Relaxed structures from a DFT study of an adatom of K on free-standing monolayer InSe

They can include metastable forms and reference structures, such as a clean host or a free molecule. Learned potentials proposed many of the starting structures, and made any amorphous part.

A slab (In72KSe72, charge +1), relaxed in r2SCAN+rVV10:
145
Lattice="24.0428 0 0 -12.0214 20.8217 0 0 0 21" pbc="T T F"
Se 8.015 16.18 6.644
Se 5.999 19.672 6.64
Se 10.031 19.673 6.64
Se 0.006 2.32 6.681
Se 4.011 2.315 6.689
Se 8.015 2.314 6.691
Se 12.02 2.315 6.689
Se 16.024 2.32 6.681
Se 20.037 2.336 6.656
Se -2.001 5.79 6.681
Se 2.006 5.786 6.687
Se 6.012 5.784 6.691
Se 10.018 5.784 6.691
Se 14.024 5.785 6.689
Se 18.031 5.79 6.682
Se -4.006 9.256 6.683
Se 0.001 9.255 6.686
Se 4.008 9.252 6.689
Se 8.015 9.252 6.69
Se 12.023 9.252 6.689
Se 16.029 9.255 6.686
Se -6.009 12.724 6.684
Se -2.004 12.724 6.684
Se 2 12.72 6.683
Se 6.008 12.717 6.682
Se 10.022 12.717 6.682
Se 14.03 12.72 6.685
Se -8.007 16.193 6.683
Se -4.006 16.195 6.687
Se -0.005 16.193 6.683
Se 3.989 16.183 6.657
Se 12.042 16.183 6.657
Se -10.009 19.665 6.682
Se -6.008 19.665 6.689
Se -2.005 19.665 6.688
Se 1.996 19.666 6.682
In 0.007 0.004 7.933
In 16.023 0.004 7.932
In 20.036 0.01 7.877
In -2 3.479 7.946
In 18.031 3.479 7.946
In 4.001 13.875 7.948
In 8.015 13.872 7.934
In 12.028 13.875 7.949
In -10.008 17.348 7.948
In 1.996 17.348 7.947
In 6.003 17.347 7.878
In 10.028 17.348 7.877
In 4.016 0.004 7.962
In 8.015 0.002 7.966
In 12.013 0.004 7.962
In 2.012 3.476 7.961
In 6.015 3.472 7.967
In 10.016 3.472 7.967
In 14.019 3.476 7.962
In -4.006 6.946 7.957
In 0.003 6.944 7.961
In 4.01 6.939 7.965
In 8.015 6.937 7.967
In 12.02 6.94 7.966
In 16.027 6.944 7.962
In -6.009 10.411 7.961
In -2.003 10.412 7.96
In 2.003 10.407 7.962
In 6.011 10.402 7.963
In 10.02 10.402 7.963
In 14.028 10.407 7.963
In -8.009 13.879 7.959
In -4.006 13.88 7.961
In -0.004 13.878 7.958
In -6.006 17.351 7.962
In -2.006 17.352 7.962
In 0.055 0.032 10.72
In 4.023 0.006 10.748
In 12.007 0.006 10.749
In 15.975 0.031 10.719
In 20.036 0.036 10.655
In -1.995 3.482 10.732
In 2.018 3.481 10.747
In 14.013 3.481 10.748
In 18.026 3.482 10.732
In -4.006 6.945 10.742
In 0.003 6.944 10.747
In 16.028 6.944 10.748
In -6.009 10.411 10.746
In -2.003 10.411 10.746
In 2.003 10.407 10.748
In 6.009 10.395 10.749
In 10.022 10.395 10.749
In 14.028 10.408 10.749
In 8.015 13.817 10.721
In -8.009 13.879 10.745
In -4.006 13.88 10.746
In -0.003 13.879 10.744
In 4.002 13.869 10.734
In 12.028 13.87 10.735
In 5.979 17.333 10.655
In 10.051 17.334 10.655
In -10.004 17.351 10.734
In -6.006 17.352 10.748
In -2.006 17.352 10.748
In 1.991 17.352 10.733
In 8.015 0.002 10.752
In 6.016 3.472 10.753
In 10.015 3.472 10.753
In 4.01 6.939 10.751
In 8.015 6.936 10.753
In 12.02 6.939 10.752
Se 8.015 16.204 11.942
Se 6.02 19.661 11.944
Se 10.01 19.661 11.944
Se 0 2.317 12.019
Se 4.008 2.314 12.03
Se 8.015 2.313 12.031
Se 12.022 2.314 12.03
Se 16.031 2.316 12.02
Se 20.037 2.299 11.997
Se -2.004 5.781 12.021
Se 2.003 5.786 12.029
Se 6.011 5.784 12.031
Se 10.019 5.784 12.031
Se 14.027 5.786 12.029
Se 18.035 5.78 12.021
Se -4.006 9.253 12.024
Se -0.001 9.254 12.026
Se 4.005 9.254 12.03
Se 8.015 9.254 12.03
Se 12.025 9.254 12.03
Se 16.031 9.255 12.026
Se -6.01 12.725 12.025
Se -2.002 12.725 12.024
Se 2.006 12.727 12.022
Se 6.008 12.724 12.022
Se 10.022 12.724 12.022
Se 14.024 12.728 12.022
Se -8.017 16.195 12.023
Se -4.006 16.193 12.026
Se 0.005 16.195 12.022
Se 4.021 16.202 12
Se 12.008 16.203 12.001
Se -10.016 19.663 12.02
Se -6.009 19.663 12.029
Se -2.004 19.663 12.03
Se 2.004 19.663 12.02
K 8.017 18.507 14.36

A slab (In72KSe72, charge +1), relaxed in r2SCAN+rVV10:
145
Lattice="24.0428 0 0 -12.0214 20.8217 0 0 0 21" pbc="T T F"
Se 0.001 2.348 6.606
Se -9.988 19.648 6.606
Se 9.989 19.648 6.606
Se 4.021 2.321 6.654
Se 8.022 2.316 6.684
Se 12.022 2.314 6.691
Se 16.022 2.315 6.684
Se 20.023 2.321 6.654
Se -2.007 5.8 6.666
Se 2.009 5.8 6.666
Se 6.016 5.789 6.684
Se 10.021 5.785 6.693
Se 14.024 5.785 6.693
Se 18.028 5.789 6.683
Se -4.008 9.259 6.684
Se 0.001 9.263 6.678
Se 4.009 9.259 6.684
Se 8.015 9.254 6.691
Se 12.022 9.252 6.693
Se 16.029 9.254 6.691
Se -6.007 12.721 6.684
Se -2.002 12.725 6.684
Se 2.003 12.725 6.685
Se 6.008 12.721 6.685
Se 10.016 12.718 6.685
Se 14.027 12.718 6.684
Se -8.003 16.183 6.666
Se -3.999 16.191 6.678
Se 0.001 16.194 6.685
Se 4.001 16.191 6.68
Se 8.004 16.183 6.667
Se 12.022 16.18 6.655
Se -5.994 19.662 6.666
Se -1.998 19.664 6.685
Se 2 19.664 6.685
Se 5.996 19.661 6.667
In 0 0.001 7.782
In 4.016 0 7.902
In 20.029 0 7.903
In -2.007 3.477 7.903
In 2.008 3.478 7.903
In 6.021 3.476 7.949
In 18.024 3.476 7.949
In 0.001 6.95 7.941
In 12.022 13.871 7.95
In -10.014 17.344 7.903
In -6.002 17.347 7.941
In 6.004 17.347 7.943
In 10.014 17.345 7.904
In 8.025 0.002 7.954
In 12.023 0.001 7.965
In 16.021 0.002 7.955
In 10.023 3.474 7.966
In 14.022 3.473 7.966
In -4.012 6.947 7.954
In 4.014 6.948 7.954
In 8.02 6.943 7.966
In 12.022 6.941 7.971
In 16.025 6.943 7.966
In -6.011 10.411 7.964
In -2.003 10.414 7.959
In 2.005 10.414 7.959
In 6.012 10.411 7.965
In 10.019 10.406 7.967
In 14.025 10.406 7.966
In -8.01 13.872 7.954
In -4.004 13.879 7.959
In 0.001 13.881 7.961
In 4.005 13.879 7.96
In 8.012 13.873 7.955
In -2 17.35 7.959
In 2.001 17.35 7.96
In 0.001 0 10.549
In 4.048 0.022 10.688
In 8.027 0.003 10.74
In 16.019 0.003 10.741
In 19.998 0.021 10.689
In 2.042 3.494 10.688
In 6.035 3.484 10.736
In 18.01 3.484 10.736
In 22.002 3.494 10.688
In 0 6.948 10.726
In 4.016 6.949 10.74
In 20.028 6.949 10.739
In -6.011 10.41 10.75
In -2.003 10.413 10.744
In 2.004 10.413 10.745
In -4.004 13.88 10.744
In 0.001 13.881 10.746
In 4.006 13.88 10.746
In 8.012 13.871 10.741
In 12.022 13.855 10.737
In 16.033 13.869 10.74
In -6.003 17.348 10.725
In 6.005 17.348 10.727
In 10.018 17.307 10.69
In 14.027 17.306 10.689
In -2.001 17.35 10.744
In 2.002 17.35 10.745
In 12.023 0.001 10.751
In 10.025 3.474 10.752
In 14.02 3.474 10.752
In 8.021 6.944 10.752
In 12.022 6.941 10.757
In 16.023 6.944 10.752
In 6.012 10.411 10.751
In 10.019 10.404 10.752
In 14.026 10.404 10.752
Se 0.001 2.282 11.913
Se -10.044 19.68 11.913
Se 10.047 19.681 11.914
Se 4.005 2.312 11.994
Se 8.014 2.312 12.023
Se 12.022 2.312 12.032
Se 16.03 2.312 12.024
Se 20.039 2.312 11.994
Se -2 5.772 12.001
Se 2 5.772 12.001
Se 6.01 5.784 12.024
Se 10.018 5.784 12.033
Se 14.027 5.784 12.033
Se 18.035 5.784 12.023
Se 0 9.247 12.018
Se -4.004 9.252 12.024
Se 4.005 9.253 12.025
Se 8.013 9.255 12.031
Se 12.022 9.255 12.033
Se 16.031 9.255 12.031
Se -6.01 12.727 12.025
Se -2.003 12.724 12.024
Se 2.004 12.724 12.024
Se 6.012 12.728 12.026
Se 10.018 12.726 12.024
Se 14.027 12.726 12.024
Se -8.021 16.204 12.001
Se -4.013 16.198 12.018
Se 0 16.195 12.025
Se 4.014 16.198 12.019
Se 8.024 16.204 12.003
Se 12.022 16.198 11.996
Se -6.022 19.668 12.001
Se -2.006 19.664 12.025
Se 2.007 19.664 12.025
Se 6.024 19.668 12.003
K 0.009 0.001 14.394

A slab (In72KSe72, net moment 1 μB), relaxed in r2SCAN+rVV10:
145
Lattice="24.0428 0 0 -12.0214 20.8217 0 0 0 21" pbc="T T F"
Se 0.01 2.327 6.727
Se 16.019 2.325 6.741
Se 20.035 2.344 6.703
Se -1.999 5.798 6.737
Se 2.01 5.793 6.747
Se 18.029 5.795 6.742
Se -4.005 9.26 6.744
Se -6.005 12.725 6.746
Se 6.002 12.714 6.749
Se 10.023 12.711 6.741
Se 14.033 12.717 6.744
Se -8 16.192 6.74
Se 3.982 16.181 6.724
Se 8.012 16.176 6.698
Se 12.048 16.179 6.706
Se -10.001 19.666 6.729
Se 5.993 19.673 6.696
Se 10.035 19.674 6.684
Se 4.017 2.318 6.753
Se 8.017 2.315 6.764
Se 12.017 2.315 6.768
Se 6.014 5.785 6.763
Se 10.017 5.783 6.768
Se 14.021 5.787 6.759
Se 8.014 9.25 6.767
Se 12.022 9.25 6.76
Se 0.003 9.26 6.752
Se 4.008 9.254 6.762
Se 16.029 9.255 6.75
Se -2.002 12.726 6.754
Se 1.999 12.721 6.759
Se -4.001 16.195 6.755
Se -0.006 16.193 6.761
Se -5.999 19.665 6.751
Se -2.004 19.666 6.765
Se 1.989 19.663 6.751
In 20.038 0.014 7.918
In 6.001 17.346 7.936
In 10.031 17.346 7.921
In 0.009 0.005 7.974
In 4.019 0.001 8.017
In 8.016 0.003 8.039
In 12.015 0.003 8.04
In 16.02 0.007 7.991
In -1.998 3.482 7.993
In 2.01 3.48 8.015
In 6.015 3.473 8.039
In 10.015 3.473 8.045
In 14.02 3.477 8.034
In 18.03 3.48 8.003
In -4.005 6.948 8.015
In 0.005 6.946 8.022
In 4.011 6.94 8.036
In 8.014 6.937 8.044
In 12.02 6.94 8.041
In 16.027 6.945 8.027
In -6.008 10.412 8.022
In -2.004 10.412 8.026
In 2.003 10.408 8.035
In 6.01 10.404 8.037
In 10.021 10.403 8.033
In 14.028 10.408 8.028
In -8.008 13.879 8.018
In -4.006 13.881 8.028
In -0.004 13.879 8.034
In 4.002 13.877 8.022
In 8.016 13.87 7.991
In 12.029 13.874 8.005
In 1.997 17.349 8.023
In -10.005 17.35 7.996
In -6.004 17.353 8.026
In -2.006 17.352 8.038
In 20.04 0.042 10.699
In 5.978 17.333 10.717
In 10.056 17.335 10.701
In 0.066 0.038 10.765
In 4.028 0.003 10.806
In 8.018 0.003 10.827
In 12.01 0.005 10.828
In 15.97 0.038 10.781
In -1.996 3.483 10.782
In 2.017 3.487 10.803
In 6.015 3.473 10.826
In 10.014 3.474 10.833
In 14.014 3.484 10.822
In 18.025 3.482 10.792
In -4.005 6.947 10.802
In 0.004 6.945 10.809
In 4.012 6.943 10.824
In 8.015 6.936 10.832
In 12.021 6.941 10.829
In 16.028 6.945 10.814
In -6.008 10.412 10.809
In -2.003 10.412 10.813
In 2.003 10.408 10.823
In 6.009 10.398 10.825
In 10.024 10.395 10.821
In 14.029 10.409 10.815
In 8.018 13.811 10.781
In -8.008 13.88 10.806
In -4.006 13.881 10.815
In -0.002 13.88 10.821
In 4.004 13.872 10.811
In 12.028 13.869 10.794
In -10.003 17.352 10.785
In -6.005 17.353 10.813
In -2.006 17.352 10.826
In 1.994 17.353 10.812
Se 8.021 16.201 11.993
Se 6.021 19.669 11.993
Se 10.02 19.667 11.984
Se 0 2.319 12.071
Se 4 2.31 12.088
Se 8.013 2.313 12.108
Se 12.023 2.316 12.106
Se 16.034 2.32 12.087
Se 20.039 2.3 12.051
Se -2.003 5.779 12.077
Se 2.003 5.787 12.094
Se 6.009 5.783 12.107
Se 10.021 5.786 12.11
Se 14.031 5.789 12.103
Se 18.038 5.781 12.081
Se -4.007 9.253 12.087
Se -0.003 9.252 12.093
Se 4.006 9.255 12.105
Se 8.017 9.255 12.104
Se 12.028 9.257 12.103
Se 16.033 9.257 12.092
Se -6.011 12.725 12.088
Se -2.004 12.723 12.095
Se 2.007 12.727 12.097
Se 6.013 12.727 12.095
Se 10.026 12.725 12.088
Se 14.025 12.731 12.084
Se -8.019 16.197 12.081
Se -4.01 16.193 12.096
Se 0.005 16.196 12.099
Se 4.026 16.205 12.076
Se 12.011 16.204 12.054
Se -10.014 19.663 12.073
Se -6.009 19.664 12.097
Se -2.003 19.664 12.108
Se 2.008 19.665 12.096
K 8.02 18.513 14.316

A slab (In72KSe72, net moment 1 μB), relaxed in r2SCAN+rVV10:
145
Lattice="24.0428 0 0 -12.0214 20.8217 0 0 0 21" pbc="T T F"
Se 4.024 2.322 6.711
Se 12.016 2.313 6.744
Se 16.022 2.316 6.728
Se 20.027 2.321 6.688
Se 0.007 2.357 6.67
Se -2.004 5.801 6.717
Se 2.013 5.801 6.733
Se 10.016 5.782 6.748
Se 14.021 5.784 6.732
Se 18.031 5.788 6.727
Se 8.012 9.249 6.744
Se 12.02 9.248 6.732
Se -4.005 9.26 6.729
Se 0.003 9.259 6.738
Se 4.008 9.255 6.745
Se 16.031 9.254 6.728
Se -6.003 12.722 6.73
Se -2.001 12.725 6.738
Se 2.001 12.721 6.738
Se 6.005 12.715 6.731
Se 10.018 12.716 6.728
Se 14.029 12.72 6.728
Se -7.998 16.184 6.719
Se -4.001 16.193 6.739
Se -0.004 16.193 6.738
Se 3.997 16.188 6.724
Se 8.002 16.18 6.704
Se 12.026 16.182 6.689
Se -9.975 19.647 6.669
Se 9.987 19.646 6.651
Se -5.99 19.663 6.735
Se -2.002 19.664 6.746
Se 1.994 19.663 6.731
Se 5.993 19.66 6.705
Se 8.019 2.314 6.755
Se 6.014 5.787 6.755
In 0.001 -0.001 7.821
In 20.024 0.003 7.943
In 10.015 17.338 7.943
In 4.023 0.007 7.971
In 8.026 0 8.026
In 12.022 0.001 8.019
In 16.019 0 7.995
In 2.019 3.479 7.97
In 6.015 3.472 8.016
In 10.023 3.474 8.029
In 14.021 3.474 8.009
In 18.03 3.472 7.99
In 22.029 3.479 7.955
In -4.011 6.949 7.999
In 0 6.947 8.004
In 4.013 6.949 8.025
In 8.021 6.942 8.029
In 12.022 6.94 8.015
In 16.024 6.942 8.002
In -6.01 10.41 8.005
In -2.003 10.413 8.012
In 2.005 10.413 8.019
In 6.012 10.409 8.019
In 10.02 10.404 8.009
In 14.025 10.404 8.002
In -8.008 13.872 8
In -4.004 13.879 8.012
In 0.001 13.881 8.015
In 4.005 13.878 8.007
In 8.01 13.871 7.995
In 12.023 13.877 7.99
In -6.004 17.347 8.006
In 6.003 17.346 7.981
In 14.028 17.337 7.956
In -2 17.351 8.02
In 2 17.35 8.007
In -12.022 20.819 10.589
In 19.994 0.025 10.733
In 21.992 3.496 10.744
In 10.019 17.3 10.732
In 14.025 17.297 10.746
In 4.05 0.031 10.76
In 8.027 0.001 10.813
In 12.024 0 10.807
In 16.018 0 10.782
In 2.054 3.492 10.759
In 6.034 3.482 10.805
In 10.028 3.474 10.816
In 14.022 3.474 10.797
In 18.02 3.478 10.78
In 0 6.945 10.791
In 4.014 6.95 10.813
In 8.024 6.946 10.816
In 12.024 6.941 10.804
In 16.024 6.943 10.79
In -4.014 6.95 10.787
In -6.01 10.41 10.793
In -2.003 10.412 10.799
In 2.005 10.413 10.806
In 6.013 10.411 10.807
In 10.021 10.405 10.797
In 14.026 10.403 10.79
In -8.008 13.868 10.788
In -4.005 13.879 10.8
In 0.001 13.881 10.802
In 4.007 13.88 10.794
In 8.01 13.87 10.782
In 12.023 13.865 10.78
In -6.007 17.347 10.793
In 6.007 17.348 10.768
In -2 17.35 10.807
In 2.003 17.35 10.794
Se -0.002 2.284 11.959
Se 8.022 16.202 12.045
Se -10.045 19.676 11.962
Se 6.022 19.666 12.044
Se 10.039 19.676 11.954
Se 4.01 2.314 12.08
Se 8.018 2.314 12.09
Se 12.03 2.312 12.086
Se 16.033 2.311 12.063
Se 20.038 2.307 12.055
Se -2.006 5.774 12.06
Se 1.999 5.772 12.072
Se 6.013 5.786 12.089
Se 10.024 5.786 12.091
Se 14.029 5.784 12.077
Se 18.033 5.782 12.062
Se -0.001 9.248 12.077
Se -4.007 9.253 12.074
Se 4.008 9.257 12.089
Se 8.018 9.261 12.086
Se 12.025 9.256 12.077
Se 16.03 9.254 12.07
Se -6.01 12.723 12.075
Se -2.002 12.724 12.078
Se 2.007 12.727 12.079
Se 6.013 12.73 12.075
Se 10.019 12.729 12.063
Se 14.024 12.724 12.063
Se -8.024 16.196 12.061
Se -4.011 16.195 12.078
Se 0.005 16.194 12.079
Se 4.016 16.199 12.064
Se 12.017 16.197 12.055
Se -6.022 19.666 12.072
Se -1.999 19.662 12.09
Se 2.011 19.662 12.075
K -0.003 0.004 14.349

A slab (In72KSe72, net moment 1 μB), relaxed in r2SCAN+rVV10:
145
Lattice="24.0428 0 0 -12.0214 20.8217 0 0 0 21" pbc="T T F"
Se 4.013 2.334 6.738
Se 20.029 2.335 6.738
Se 0 2.351 6.712
Se -2.005 5.802 6.748
Se 2.005 5.802 6.748
Se -6.003 12.725 6.748
Se 6.003 12.725 6.748
Se 10.01 12.72 6.739
Se 14.033 12.72 6.739
Se -7.988 16.187 6.712
Se -3.997 16.198 6.748
Se 3.997 16.198 6.748
Se 7.988 16.187 6.712
Se 12.021 16.183 6.694
Se -10.002 19.681 6.693
Se -5.996 19.671 6.739
Se 5.996 19.671 6.739
Se 10.002 19.681 6.693
Se 8.018 2.323 6.755
Se 12.021 2.322 6.757
Se 16.025 2.323 6.755
Se 6.012 5.795 6.754
Se 10.018 5.791 6.757
Se 14.024 5.791 6.757
Se 18.03 5.795 6.754
Se -4.006 9.262 6.754
Se 0 9.265 6.752
Se 4.006 9.262 6.754
Se 8.012 9.259 6.754
Se 12.021 9.258 6.755
Se 16.031 9.259 6.754
Se -2.001 12.73 6.752
Se 2 12.73 6.752
Se 0 16.2 6.754
Se -2 19.672 6.754
Se 1.999 19.672 6.754
In 0 0.02 7.925
In -10.007 17.352 7.926
In 10.007 17.352 7.926
In 4.018 0.014 7.983
In 8.023 0.01 8.026
In 12.021 0.01 8.032
In 16.019 0.011 8.026
In 20.025 0.014 7.983
In -2.006 3.487 8.008
In 2.006 3.487 8.008
In 6.018 3.484 8.026
In 10.021 3.48 8.033
In 14.022 3.48 8.033
In 18.025 3.485 8.026
In 8.016 6.947 8.032
In 12.021 6.945 8.033
In 16.027 6.947 8.032
In -4.01 6.952 8.029
In 0 6.955 8.025
In 4.009 6.952 8.029
In -6.009 10.414 8.029
In -2.003 10.419 8.029
In 2.002 10.419 8.029
In 6.008 10.414 8.029
In 10.016 10.409 8.026
In 14.027 10.409 8.026
In -8.007 13.882 8.008
In -4.002 13.885 8.025
In 0 13.887 8.029
In 4.001 13.885 8.025
In 8.007 13.882 8.008
In 12.021 13.876 7.986
In -6.001 17.356 8.008
In -1.999 17.359 8.029
In 1.999 17.359 8.029
In 6.001 17.356 8.008
In 0 0.049 10.705
In -9.983 17.338 10.706
In 9.983 17.338 10.706
In 4.07 0.044 10.773
In 8.031 0.012 10.815
In 12.021 0.01 10.82
In 16.011 0.013 10.814
In 19.973 0.044 10.773
In -2.01 3.489 10.798
In 2.01 3.489 10.798
In 6.023 3.49 10.815
In 10.022 3.481 10.821
In 14.021 3.48 10.821
In 18.019 3.49 10.814
In 8.016 6.947 10.82
In 12.021 6.944 10.82
In 16.027 6.947 10.82
In -4.009 6.952 10.817
In 0 6.953 10.812
In 4.009 6.952 10.817
In -6.009 10.415 10.816
In -2.003 10.419 10.817
In 2.003 10.419 10.817
In 6.008 10.415 10.816
In 10.014 10.402 10.814
In 14.029 10.402 10.814
In 12.021 13.818 10.776
In -8.008 13.878 10.797
In -4.003 13.886 10.812
In 0 13.887 10.817
In 4.003 13.886 10.812
In 8.008 13.878 10.797
In -5.998 17.359 10.797
In -1.999 17.359 10.817
In 1.999 17.359 10.817
In 5.998 17.359 10.797
Se 12.021 16.206 11.992
Se -10.02 19.671 11.988
Se 10.02 19.671 11.988
Se 0 2.304 12.063
Se 4.007 2.324 12.083
Se 8.015 2.321 12.095
Se 12.021 2.321 12.099
Se 16.028 2.321 12.095
Se 20.036 2.324 12.083
Se -2.002 5.787 12.088
Se 2.002 5.787 12.088
Se 6.01 5.794 12.098
Se 10.017 5.792 12.099
Se 14.025 5.792 12.099
Se 18.033 5.794 12.098
Se -4.006 9.263 12.096
Se 0 9.261 12.094
Se 4.006 9.263 12.096
Se 8.012 9.262 12.097
Se 12.021 9.262 12.095
Se 16.031 9.262 12.097
Se -6.013 12.736 12.088
Se -2.004 12.732 12.094
Se 2.004 12.732 12.094
Se 6.013 12.736 12.088
Se 10.015 12.732 12.084
Se 14.028 12.732 12.084
Se -8.029 16.211 12.063
Se -4.012 16.203 12.088
Se 0 16.201 12.096
Se 4.011 16.203 12.088
Se 8.028 16.211 12.062
Se -6.009 19.67 12.083
Se -2.002 19.67 12.098
Se 2.002 19.67 12.098
Se 6.008 19.671 12.083
K 12.021 18.52 14.307

A slab (In72KSe72, net moment 1 μB), relaxed in r2SCAN+rVV10:
145
Lattice="24.0428 0 0 -12.0214 20.8217 0 0 0 21" pbc="T T F"
Se 0.007 2.326 6.738
Se 16.023 2.327 6.737
Se 20.037 2.342 6.712
Se -2.001 5.794 6.745
Se 18.031 5.794 6.746
Se -4.006 9.258 6.749
Se -6.007 12.723 6.749
Se -2.006 12.723 6.749
Se 1.997 12.718 6.747
Se 6.004 12.713 6.738
Se 10.027 12.713 6.738
Se 14.034 12.718 6.747
Se -8.004 16.191 6.746
Se -0.009 16.191 6.746
Se 3.983 16.18 6.711
Se 8.015 16.177 6.695
Se 12.048 16.18 6.712
Se -10.003 19.664 6.739
Se 1.99 19.664 6.739
Se 5.996 19.674 6.692
Se 10.034 19.674 6.693
Se 4.012 2.316 6.752
Se 8.015 2.314 6.755
Se 12.018 2.316 6.752
Se 2.006 5.788 6.751
Se 6.012 5.784 6.755
Se 10.018 5.784 6.755
Se 14.024 5.788 6.752
Se 0 9.255 6.751
Se 4.006 9.251 6.752
Se 8.015 9.25 6.753
Se 12.025 9.251 6.752
Se 16.031 9.255 6.751
Se -4.006 16.194 6.752
Se -6.006 19.664 6.752
Se -2.006 19.664 6.751
In 20.036 0.012 7.927
In 6.001 17.346 7.925
In 10.03 17.346 7.926
In 0.01 0.006 7.984
In 4.017 0.004 8.024
In 8.015 0.002 8.03
In 12.013 0.004 8.024
In 16.02 0.006 7.982
In -2 3.48 8.007
In 2.012 3.477 8.023
In 6.015 3.472 8.031
In 10.016 3.473 8.031
In 14.019 3.477 8.024
In 18.031 3.48 8.007
In -4.006 6.947 8.022
In 0.003 6.945 8.026
In 4.01 6.94 8.03
In 8.015 6.937 8.031
In 12.021 6.94 8.03
In 16.028 6.945 8.026
In -6.009 10.412 8.027
In -2.004 10.412 8.027
In 2.003 10.407 8.027
In 6.01 10.402 8.024
In 10.021 10.402 8.024
In 14.028 10.407 8.027
In -8.007 13.879 8.024
In -4.006 13.88 8.027
In -0.005 13.878 8.023
In 4.001 13.875 8.007
In 8.015 13.869 7.983
In 12.029 13.875 8.007
In -10.007 17.348 8.008
In 1.995 17.348 8.007
In -6.005 17.351 8.027
In -2.007 17.352 8.027
In 20.036 0.039 10.708
In 5.976 17.332 10.706
In 10.054 17.332 10.707
In 0.063 0.036 10.774
In 4.025 0.006 10.812
In 8.015 0.002 10.818
In 12.005 0.005 10.812
In 15.967 0.036 10.772
In -1.996 3.482 10.796
In 2.018 3.482 10.812
In 6.016 3.473 10.819
In 10.015 3.473 10.819
In 14.012 3.482 10.813
In 18.027 3.482 10.796
In -4.006 6.946 10.809
In 0.003 6.944 10.814
In 4.01 6.939 10.818
In 8.015 6.936 10.819
In 12.02 6.939 10.818
In 16.028 6.944 10.814
In -6.009 10.411 10.814
In -2.004 10.411 10.814
In 2.002 10.407 10.814
In 6.008 10.393 10.813
In 10.023 10.394 10.813
In 14.028 10.407 10.815
In 8.015 13.808 10.773
In -8.009 13.879 10.811
In -4.006 13.88 10.815
In -0.004 13.879 10.81
In 4.002 13.87 10.796
In 12.028 13.871 10.796
In -10.004 17.35 10.797
In -6.006 17.351 10.815
In -2.007 17.352 10.814
In 1.991 17.351 10.796
Se 8.015 16.197 11.988
Se 6.013 19.664 11.99
Se 10.016 19.664 11.991
Se 0.001 2.317 12.081
Se 4.009 2.314 12.094
Se 8.015 2.313 12.097
Se 12.022 2.314 12.094
Se 16.03 2.317 12.081
Se 20.037 2.297 12.06
Se -2.005 5.781 12.086
Se 2.003 5.786 12.095
Se 6.011 5.784 12.097
Se 10.019 5.784 12.098
Se 14.027 5.786 12.095
Se 18.035 5.78 12.086
Se -4.006 9.253 12.092
Se -0.001 9.255 12.093
Se 4.005 9.253 12.096
Se 8.015 9.254 12.094
Se 12.025 9.253 12.096
Se 16.031 9.255 12.094
Se -6.01 12.724 12.093
Se -2.002 12.725 12.092
Se 2.006 12.728 12.086
Se 6.009 12.723 12.082
Se 10.022 12.723 12.082
Se 14.023 12.728 12.086
Se -8.017 16.195 12.088
Se -4.006 16.193 12.093
Se 0.005 16.195 12.087
Se 4.022 16.203 12.061
Se 12.008 16.203 12.062
Se -10.014 19.663 12.081
Se -6.008 19.663 12.096
Se -2.005 19.663 12.096
Se 2.002 19.663 12.08
K 8.014 18.506 14.308
